Relaxed surfaces of Cu2CdSiS4 (I-42m)

Miller indices refer to the conventional cell with roughly a = 5.5 Å, c = 10.4 Å. A slab's termination, or an adsorbate's site, needn't be the most stable one. Unless it was free, the lattice is the bulk crystal's, which may come from another functional.

A (001) slab (2 Cd, 4 Cu, 8 S and 2 Si atoms), relaxed in r2SCAN:
16
Lattice="5.4568 0 0 0 5.4568 0 0 0 24.6328" pbc="T T F"
Cu 0 2.728 8.212
S 4.166 1.05 8.377
S 1.29 4.406 8.377
Si 0 0 9.746
Cd 2.728 2.728 9.714
S 1.186 1.201 11.084
S 4.271 4.256 11.084
Cu 2.728 0 12.306
Cu 0 2.728 12.327
S 3.915 1.528 13.549
S 1.542 3.929 13.549
Cd 0 0 14.918
Si 2.728 2.728 14.887
S 1.438 1.678 16.256
S 4.019 3.779 16.256
Cu 2.728 0 16.421

A (001) slab with H added as an adsorbate (4 Cd, 8 Cu, 1 H, 16 S and 4 Si atoms, net moment 1 μB), relaxed in r2SCAN with the first 18 atoms held:
33
Lattice="5.4568 5.4568 0 -5.4568 5.4568 0 0 0 24.6328" pbc="T T F"
Cu 0 2.728 6.962
Cu 0 8.185 6.962
S -4.166 4.406 7.127
S 1.29 4.406 7.127
S -1.29 6.507 7.127
S 4.166 6.507 7.127
Si 0 0 8.496
Cd -2.728 2.728 8.464
Cd 2.728 2.728 8.464
Si 0 5.457 8.496
S 1.186 1.201 9.834
S -1.186 4.256 9.834
S 1.186 6.657 9.834
S -1.186 9.713 9.834
Cu 0 2.728 11.077
Cu -2.728 5.457 11.056
Cu 2.728 5.457 11.056
Cu 0 8.185 11.077
S -3.921 3.943 12.305
S 1.544 3.921 12.299
S -1.531 6.972 12.306
S 3.908 6.991 12.293
Si -2.726 8.173 13.631
Si 2.719 8.193 13.633
Cd 5.425 5.439 13.664
Cd 0.02 5.458 13.69
S 1.448 1.629 14.971
S -1.428 3.773 14.98
S 1.438 7.152 15.012
S -1.461 9.232 15.015
Cu 2.718 5.464 15.181
Cu -2.5 5.602 15.515
H -1.653 6.066 16.693

A (001) slab with H added as an adsorbate (4 Cd, 8 Cu, 1 H, 16 S and 4 Si atoms), relaxed in r2SCAN with the first 18 atoms held:
33
Lattice="5.4568 5.4568 0 -5.4568 5.4568 0 0 0 24.6328" pbc="T T F"
Cu 0 2.728 6.962
Cu 0 8.185 6.962
S -4.166 4.406 7.127
S 1.29 4.406 7.127
S -1.29 6.507 7.127
S 4.166 6.507 7.127
Si 0 0 8.496
Cd -2.728 2.728 8.464
Cd 2.728 2.728 8.464
Si 0 5.457 8.496
S 1.186 1.201 9.834
S -1.186 4.256 9.834
S 1.186 6.657 9.834
S -1.186 9.713 9.834
Cu 0 2.728 11.077
Cu -2.728 5.457 11.056
Cu 2.728 5.457 11.056
Cu 0 8.185 11.077
S -3.905 3.918 12.288
S 1.529 3.949 12.276
S -1.558 6.989 12.304
S 3.955 6.951 12.336
Si -2.716 2.72 13.627
Si 2.71 2.752 13.618
Cd 0 5.48 13.67
Cd 0.022 10.851 13.784
S 1.424 1.775 15.005
S -1.471 3.842 14.984
S 1.443 7.137 15.004
S -1.489 9.209 15.036
Cu 2.701 5.444 15.181
Cu -3.074 5.295 15.276
H -4.376 4.532 15.578

A (001) slab (4 Cd, 8 Cu, 16 S and 4 Si atoms), relaxed in r2SCAN with the first 18 atoms held:
32
Lattice="5.4568 5.4568 0 -5.4568 5.4568 0 0 0 24.6328" pbc="T T F"
Cu 0 2.728 6.962
Cu 0 8.185 6.962
S -4.166 4.406 7.127
S 1.29 4.406 7.127
S -1.29 6.507 7.127
S 4.166 6.507 7.127
Si 0 0 8.496
Cd -2.728 2.728 8.464
Cd 2.728 2.728 8.464
Si 0 5.457 8.496
S 1.186 1.201 9.834
S -1.186 4.256 9.834
S 1.186 6.657 9.834
S -1.186 9.713 9.834
Cu 0 2.728 11.077
Cu -2.728 5.457 11.056
Cu 2.728 5.457 11.056
Cu 0 8.185 11.077
S -3.916 3.929 12.305
S 1.542 3.932 12.307
S -1.54 6.984 12.307
S 3.916 6.983 12.305
Si -2.727 2.729 13.642
Si 2.727 2.727 13.643
Cd 0.004 5.461 13.682
Cd 5.452 5.452 13.681
S 1.436 1.678 15.012
S -1.439 3.781 15.013
S 1.443 7.135 15.016
S -1.441 9.232 15.017
Cu -2.73 5.458 15.181
Cu 2.728 5.453 15.188

A (001) slab (4 Cd, 8 Cu, 16 S and 4 Si atoms), relaxed in HSE06+D4 with the first 18 atoms held:
32
Lattice="5.4568 5.4568 0 -5.4568 5.4568 0 0 0 24.6328" pbc="T T F"
Cu 0 2.728 6.962
Cu 0 8.185 6.962
S -4.166 4.406 7.127
S 1.29 4.406 7.127
S -1.29 6.507 7.127
S 4.166 6.507 7.127
Si 0 0 8.496
Cd -2.728 2.728 8.464
Cd 2.728 2.728 8.464
Si 0 5.457 8.496
S 1.186 1.201 9.834
S -1.186 4.256 9.834
S 1.186 6.657 9.834
S -1.186 9.713 9.834
Cu 0 2.728 11.077
Cu -2.728 5.457 11.056
Cu 2.728 5.457 11.056
Cu 0 8.185 11.077
S -3.909 3.929 12.297
S 1.548 3.929 12.297
S -1.548 6.985 12.297
S 3.909 6.985 12.297
Cd 0 0 13.62
Si -2.728 2.728 13.614
Si 2.728 2.728 13.614
Cd 0 5.457 13.62
S 1.424 1.683 14.953
S -1.424 3.774 14.953
S 1.424 7.14 14.953
S -1.424 9.231 14.953
Cu -2.728 5.457 15.165
Cu 2.728 5.457 15.165

A (001) slab with H added as an adsorbate (4 Cd, 8 Cu, 1 H, 16 S and 4 Si atoms, net moment 1 μB), relaxed in HSE06+D4 with the first 18 atoms held:
33
Lattice="5.4568 5.4568 0 -5.4568 5.4568 0 0 0 24.6328" pbc="T T F"
Cu 0 2.728 6.962
Cu 0 8.185 6.962
S -4.166 4.406 7.127
S 1.29 4.406 7.127
S -1.29 6.507 7.127
S 4.166 6.507 7.127
Si 0 0 8.496
Cd -2.728 2.728 8.464
Cd 2.728 2.728 8.464
Si 0 5.457 8.496
S 1.186 1.201 9.834
S -1.186 4.256 9.834
S 1.186 6.657 9.834
S -1.186 9.713 9.834
Cu 0 2.728 11.077
Cu -2.728 5.457 11.056
Cu 2.728 5.457 11.056
Cu 0 8.185 11.077
S -3.903 3.918 12.292
S 1.546 3.94 12.298
S -1.558 6.994 12.287
S 3.914 6.978 12.301
Si 2.72 2.736 13.609
Cd -0.031 5.439 13.599
Cd -5.432 5.464 13.617
Si 2.728 8.176 13.611
S 1.425 7.094 14.919
S -1.412 9.234 14.92
S 1.419 1.7 14.953
S -1.446 3.779 14.956
Cu -2.744 5.467 15.185
Cu 2.949 5.604 15.46
H 3.887 6.128 16.549
